Relaxed point defects in Ba7Sr5Mo4N16 (P21)

Each is one defect in a periodic cell, named by the atoms that it adds and removes. Nearby atoms may have rearranged, and its site needn't be the most stable one. Unless it was free, the lattice is the bulk crystal's, which may come from another functional.

Ru in place of one Mo atom (Ba14Mo7N32RuSr10, charge +2), loosely relaxed in HSE06:
64
Lattice="10.0159 0 0.0034 0 10.6126 0 -0.0253 0 12.0148" pbc="T T T"
N 1.772 1.229 0.2
N 6.73 9.895 0.262
N 9.35 2.939 0.391
N 4.293 8.123 0.449
Sr 7.184 1.587 1.245
Sr 2.146 9.532 1.219
Ba 0.594 5.268 1.295
Mo 0.468 1.843 1.361
Ba 5.566 5.764 1.378
Mo 5.454 9.202 1.417
Sr 8.639 8.587 1.556
Ba 3.774 2.555 1.755
N 9.536 0.418 2.087
N 4.431 10.5 2.248
N 1.231 2.88 2.701
N 6.329 8.132 2.653
N 1.155 8.203 3.326
N 6.266 2.847 3.352
N 4.462 5.275 3.849
N 9.498 5.908 3.838
Ba 3.77 7.908 4.218
Ba 8.742 3.183 4.312
Ba 0.546 0.09 4.551
Ba 5.539 0.481 4.62
Mo 5.464 3.923 4.622
Ru 0.399 7.209 4.566
Sr 2.192 4.146 4.731
Sr 7.125 6.891 4.724
N 9.326 8.23 5.526
N 4.31 2.858 5.607
N 1.648 6.568 5.63
N 6.781 4.588 5.761
N 3.232 9.855 6.225
N 8.327 1.168 6.261
N 0.71 2.958 6.439
N 5.701 8.137 6.379
Sr 2.855 1.584 7.295
Sr 7.79 9.51 7.297
Mo 9.605 1.858 7.435
Mo 4.526 9.185 7.372
Ba 9.443 5.265 7.546
Ba 4.542 5.736 7.452
Ba 6.268 2.537 7.78
Ba 1.229 8.554 7.755
N 0.591 0.521 8.208
N 5.518 10.524 8.175
N 3.708 8.094 8.623
N 8.802 2.912 8.724
N 8.762 8.175 9.308
N 3.669 2.852 9.363
N 5.507 5.245 9.861
N 0.465 5.719 9.984
Ba 6.216 7.899 10.278
Sr 1.295 3.216 10.36
Ba 9.468 0.033 10.6
Ba 4.408 0.475 10.611
Mo 4.493 3.902 10.637
Mo 9.522 7.158 10.663
Sr 7.823 4.201 10.782
Sr 2.809 6.871 10.756
N 5.652 2.813 11.597
N 0.642 8.253 11.64
N 3.191 4.563 11.791
N 8.21 6.558 11.825

Ru in place of one Mo atom (Ba14Mo7N32RuSr10, charge +1, atomic moments summing to 0.8 μB), loosely relaxed in HSE06:
64
Lattice="10.0159 0 0.0034 0 10.6126 0 -0.0253 0 12.0148" pbc="T T T"
N 1.763 1.227 0.197
N 6.748 9.889 0.25
N 9.341 2.951 0.381
N 4.312 8.123 0.445
Sr 7.18 1.58 1.24
Sr 2.15 9.521 1.249
Mo 0.457 1.855 1.355
Ba 0.559 5.309 1.374
Ba 5.574 5.773 1.378
Mo 5.475 9.203 1.411
Sr 8.675 8.586 1.592
Ba 3.762 2.57 1.747
N 9.505 0.444 2.082
N 4.457 10.517 2.225
N 1.23 2.896 2.679
N 6.344 8.137 2.653
N 6.257 2.836 3.342
N 1.16 8.175 3.273
N 4.439 5.249 3.811
N 9.49 5.839 3.847
Ba 3.753 7.888 4.225
Ba 8.745 3.167 4.298
Ba 0.502 0.03 4.546
Ba 5.531 0.474 4.617
Mo 5.449 3.915 4.608
Ru 0.417 7.171 4.579
Sr 2.157 4.172 4.729
Sr 7.168 6.898 4.738
N 4.3 2.852 5.6
N 9.321 8.218 5.573
N 1.692 6.567 5.695
N 6.752 4.591 5.751
N 3.249 9.875 6.237
N 8.297 1.18 6.274
N 0.701 2.956 6.439
N 5.699 8.136 6.396
Sr 2.83 1.59 7.279
Sr 7.816 9.492 7.286
Mo 9.589 1.865 7.434
Ba 4.511 5.752 7.431
Mo 4.535 9.195 7.386
Ba 9.479 5.286 7.51
Ba 1.233 8.531 7.738
Ba 6.264 2.553 7.775
N 0.567 0.515 8.198
N 5.532 10.527 8.199
N 3.718 8.108 8.643
N 8.795 2.924 8.725
N 8.764 8.193 9.337
N 3.653 2.844 9.363
N 5.51 5.238 9.836
N 0.486 5.744 9.958
Ba 6.226 7.895 10.273
Sr 1.286 3.244 10.379
Ba 9.474 0.028 10.603
Ba 4.399 0.48 10.621
Mo 4.498 3.899 10.622
Mo 9.534 7.161 10.669
Sr 7.832 4.207 10.764
Sr 2.813 6.874 10.764
N 5.661 2.816 11.584
N 0.655 8.252 11.647
N 3.207 4.567 11.779
N 8.223 6.547 11.83

Ru in place of one Mo atom (Ba14Mo7N32RuSr10, atomic moments summing to 1.5 μB), relaxed in HSE06:
64
Lattice="10.0159 0 0.0034 0 10.6126 0 -0.0253 0 12.0148" pbc="T T T"
N 1.766 1.226 0.191
N 6.761 9.885 0.238
N 9.337 2.951 0.367
N 4.326 8.12 0.439
Sr 7.179 1.576 1.237
Mo 0.455 1.856 1.343
Sr 2.152 9.504 1.274
Ba 0.542 5.336 1.424
Ba 5.595 5.78 1.385
Mo 5.489 9.204 1.403
Sr 8.707 8.576 1.623
Ba 3.757 2.583 1.749
N 9.493 0.453 2.071
N 4.482 10.535 2.202
N 1.225 2.898 2.661
N 6.352 8.145 2.651
N 1.158 8.205 3.244
N 6.258 2.814 3.341
N 4.43 5.22 3.773
N 9.498 5.77 3.893
Ba 3.717 7.856 4.242
Ba 8.747 3.187 4.305
Ba 5.529 0.46 4.613
Mo 5.436 3.901 4.597
Ru 0.434 7.164 4.591
Ba 0.477 10.575 4.552
Sr 2.134 4.195 4.726
Sr 7.212 6.896 4.742
N 4.285 2.835 5.587
N 9.305 8.252 5.594
N 1.728 6.528 5.749
N 6.715 4.587 5.752
N 3.262 9.885 6.249
N 8.282 1.196 6.294
N 0.701 2.952 6.443
N 5.699 8.134 6.408
Sr 2.822 1.588 7.274
Sr 7.839 9.483 7.266
Mo 9.584 1.873 7.443
Ba 4.458 5.768 7.399
Mo 4.545 9.2 7.399
Ba 9.498 5.315 7.454
Ba 1.235 8.525 7.723
Ba 6.26 2.559 7.76
N 0.559 0.525 8.214
N 5.539 10.531 8.216
N 8.793 2.94 8.729
N 3.728 8.12 8.662
N 8.762 8.201 9.349
N 3.643 2.842 9.365
N 5.504 5.235 9.812
N 0.495 5.76 9.944
Ba 6.232 7.894 10.264
Sr 1.279 3.263 10.382
Ba 9.464 0.025 10.608
Ba 4.387 0.476 10.62
Mo 4.499 3.901 10.614
Mo 9.537 7.163 10.67
Sr 7.833 4.21 10.754
Sr 2.81 6.882 10.771
N 5.662 2.815 11.575
N 0.66 8.26 11.64
N 3.221 4.577 11.775
N 8.229 6.54 11.832

Ru in place of one Mo atom (Ba14Mo7N32RuSr10, charge -1, atomic moments summing to 0.8 μB), relaxed in HSE06:
64
Lattice="10.0159 0 0.0034 0 10.6126 0 -0.0253 0 12.0148" pbc="T T T"
N 1.747 1.208 0.182
N 6.767 9.861 0.226
N 9.318 2.94 0.359
N 4.336 8.095 0.449
Sr 7.153 1.559 1.24
Mo 0.432 1.837 1.337
Sr 2.155 9.482 1.291
Ba 5.599 5.769 1.408
Mo 5.501 9.19 1.402
Ba 0.525 5.331 1.482
Sr 8.731 8.565 1.642
Ba 3.733 2.586 1.751
N 9.452 0.443 2.049
N 4.509 10.547 2.171
N 1.207 2.853 2.663
N 6.366 8.144 2.665
N 1.107 8.216 3.205
N 6.233 2.8 3.336
N 4.356 5.165 3.728
N 9.634 5.652 3.949
Ba 8.726 3.181 4.312
Ba 3.649 7.798 4.276
Ba 0.446 10.545 4.545
Ba 5.51 0.437 4.61
Mo 5.396 3.889 4.581
Ru 0.479 7.16 4.63
Sr 2.066 4.215 4.74
Sr 7.306 6.909 4.762
N 4.269 2.811 5.584
N 6.664 4.604 5.729
N 9.361 8.282 5.677
N 1.75 6.488 5.886
N 8.261 1.197 6.314
N 3.26 9.885 6.259
N 5.699 8.137 6.411
N 0.689 2.93 6.458
Sr 2.8 1.579 7.27
Sr 7.853 9.478 7.273
Ba 9.533 5.329 7.448
Ba 4.377 5.783 7.362
Mo 4.551 9.205 7.406
Mo 9.564 1.874 7.463
Ba 6.245 2.58 7.745
Ba 1.234 8.517 7.746
N 5.536 10.547 8.217
N 0.539 0.537 8.255
N 8.769 2.954 8.736
N 3.747 8.138 8.691
N 3.626 2.819 9.368
N 8.748 8.182 9.371
N 5.481 5.221 9.799
N 0.496 5.754 9.953
Ba 6.226 7.869 10.262
Sr 1.26 3.253 10.389
Ba 9.446 0.002 10.624
Ba 4.37 0.456 10.618
Mo 4.485 3.887 10.608
Mo 9.533 7.147 10.687
Sr 7.821 4.201 10.755
Sr 2.803 6.872 10.78
N 5.653 2.803 11.569
N 0.659 8.249 11.646
N 3.212 4.564 11.771
N 8.224 6.52 11.849

Ru in place of one Mo atom (Ba14Mo7N32RuSr10, charge -2), loosely relaxed in HSE06:
64
Lattice="10.0159 0 0.0034 0 10.6126 0 -0.0253 0 12.0148" pbc="T T T"
N 1.76 1.226 0.188
N 6.816 9.854 0.204
N 9.319 2.936 0.347
N 4.369 8.119 0.414
Sr 7.153 1.559 1.243
Mo 0.442 1.857 1.338
Sr 2.177 9.481 1.302
Ba 5.619 5.81 1.411
Mo 5.537 9.202 1.378
Ba 0.51 5.379 1.541
Sr 8.757 8.569 1.659
Ba 3.731 2.616 1.757
N 9.455 0.467 2.057
N 4.563 10.593 2.103
N 1.203 2.898 2.653
N 6.376 8.175 2.671
N 1.169 8.193 3.171
N 6.237 2.764 3.353
N 4.367 5.137 3.704
N 9.578 5.656 3.982
Ba 8.733 3.173 4.317
Ba 3.626 7.778 4.279
Ba 0.428 10.446 4.549
Ba 5.492 0.41 4.578
Mo 5.398 3.872 4.581
Ru 0.492 7.139 4.651
Sr 2.075 4.208 4.755
Sr 7.312 6.903 4.784
N 4.264 2.803 5.589
N 6.657 4.593 5.731
N 9.329 8.261 5.704
N 1.833 6.479 5.897
N 3.25 9.895 6.276
N 8.236 1.225 6.352
N 5.687 8.144 6.43
N 0.684 2.943 6.468
Sr 2.786 1.58 7.273
Sr 7.853 9.48 7.259
Ba 9.545 5.348 7.444
Ba 4.329 5.794 7.36
Mo 4.542 9.215 7.42
Mo 9.559 1.887 7.475
Ba 1.227 8.523 7.749
Ba 6.247 2.601 7.761
N 5.525 10.556 8.237
N 0.529 0.548 8.276
N 8.774 2.975 8.749
N 3.73 8.151 8.705
N 3.618 2.826 9.368
N 8.755 8.198 9.374
N 5.489 5.221 9.79
N 0.505 5.774 9.958
Ba 6.232 7.868 10.232
Sr 1.258 3.271 10.396
Ba 9.445 0.003 10.649
Ba 4.354 0.472 10.627
Mo 4.489 3.894 10.599
Mo 9.534 7.164 10.691
Sr 7.825 4.206 10.757
Sr 2.806 6.884 10.791
N 5.654 2.816 11.572
N 0.663 8.262 11.651
N 3.223 4.575 11.764
N 8.227 6.523 11.848

Ru in place of one Mo atom (Ba14Mo7N32RuSr10, charge -3, atomic moments summing to 0.8 μB), loosely relaxed in HSE06:
64
Lattice="10.0159 0 0.0034 0 10.6126 0 -0.0253 0 12.0148" pbc="T T T"
N 1.697 1.231 0.124
N 6.746 9.877 0.162
N 9.29 3.003 0.327
N 4.318 8.124 0.389
Sr 7.121 1.569 1.195
Sr 2.167 9.519 1.235
Mo 0.393 1.878 1.296
Ba 0.522 5.319 1.432
Ba 5.562 5.841 1.357
Mo 5.469 9.226 1.35
Sr 8.739 8.632 1.643
Ba 3.696 2.617 1.757
N 9.376 0.533 2.032
N 4.496 0.008 2.061
N 1.179 2.869 2.621
N 6.297 8.212 2.644
N 1.056 8.4 3.084
N 6.23 2.725 3.288
N 4.353 5.117 3.636
N 9.739 5.533 4.02
Ru 0.034 7.302 4.243
Ba 8.726 3.122 4.28
Ba 5.467 0.344 4.538
Mo 5.391 3.841 4.507
Ba 3.315 7.63 4.489
Ba 0.441 10.604 4.502
Sr 7.108 6.967 4.74
Sr 2.093 4.314 4.824
N 4.301 2.754 5.533
N 6.673 4.573 5.607
N 9.24 8.351 5.574
N 8.238 1.216 6.332
N 3.236 9.891 6.251
N 0.708 2.851 6.374
N 2.259 6.149 6.534
N 5.72 8.195 6.484
Sr 2.815 1.61 7.239
Ba 9.883 5.382 7.314
Sr 7.864 9.505 7.255
Mo 9.58 1.874 7.443
Ba 4.535 5.775 7.439
Mo 4.555 9.29 7.424
Ba 6.284 2.64 7.698
Ba 1.29 8.44 7.657
N 5.523 0.077 8.149
N 0.547 0.534 8.238
N 8.829 2.965 8.734
N 3.787 8.364 8.815
N 3.634 2.875 9.347
N 8.77 8.199 9.342
N 5.458 5.301 9.991
N 0.479 5.748 10.021
Ba 6.246 7.922 10.245
Sr 1.239 3.27 10.353
Ba 4.336 0.461 10.566
Ba 9.473 10.607 10.589
Mo 4.456 3.905 10.65
Sr 7.826 4.263 10.705
Sr 2.807 6.873 10.712
Mo 9.535 7.173 10.681
N 5.621 2.809 11.585
N 0.685 8.276 11.604
N 3.149 4.552 11.8
N 8.215 6.57 11.85

Ru in place of one Mo atom (Ba14Mo7N32RuSr10, charge -4), relaxed in HSE06:
64
Lattice="10.0159 0 0.0034 0 10.6126 0 -0.0253 0 12.0148" pbc="T T T"
N 1.721 1.243 0.122
N 6.776 9.881 0.157
N 9.294 2.983 0.308
N 4.347 8.123 0.37
Sr 7.129 1.569 1.207
Sr 2.183 9.511 1.228
Mo 0.405 1.882 1.286
Mo 5.489 9.23 1.336
Ba 5.593 5.841 1.389
Ba 0.422 5.368 1.519
Sr 8.757 8.615 1.666
Ba 3.7 2.639 1.763
N 4.518 0.02 2.035
N 9.4 0.52 2.011
N 1.17 2.885 2.614
N 6.296 8.226 2.651
N 1.091 8.349 3.022
N 6.214 2.705 3.306
N 4.35 5.103 3.648
N 9.618 5.571 4.039
Ba 8.72 3.17 4.28
Ru 0.097 7.345 4.279
Ba 5.467 0.327 4.531
Mo 5.38 3.824 4.525
Ba 3.316 7.631 4.501
Ba 0.373 10.592 4.486
Sr 7.181 6.933 4.735
Sr 2.062 4.346 4.82
N 4.283 2.734 5.539
N 6.647 4.551 5.644
N 9.242 8.36 5.611
N 8.23 1.219 6.348
N 3.258 9.889 6.265
N 0.703 2.844 6.37
N 5.734 8.18 6.507
N 2.253 6.11 6.57
Sr 2.806 1.602 7.237
Ba 9.881 5.379 7.319
Sr 7.87 9.503 7.256
Mo 9.577 1.872 7.447
Ba 4.548 5.776 7.436
Mo 4.569 9.277 7.442
Ba 1.289 8.426 7.608
Ba 6.283 2.621 7.698
N 5.538 0.056 8.181
N 0.546 0.531 8.241
N 8.828 2.975 8.734
N 3.787 8.354 8.829
N 3.653 2.862 9.346
N 8.781 8.202 9.34
N 5.494 5.281 9.974
N 0.479 5.744 10.02
Ba 6.259 7.917 10.244
Sr 1.259 3.28 10.364
Ba 4.343 0.45 10.577
Mo 4.484 3.894 10.644
Ba 9.469 10.61 10.589
Sr 7.842 4.266 10.714
Sr 2.804 6.866 10.728
Mo 9.544 7.176 10.676
N 5.639 2.795 11.588
N 0.694 8.285 11.592
N 3.181 4.545 11.779
N 8.215 6.582 11.837
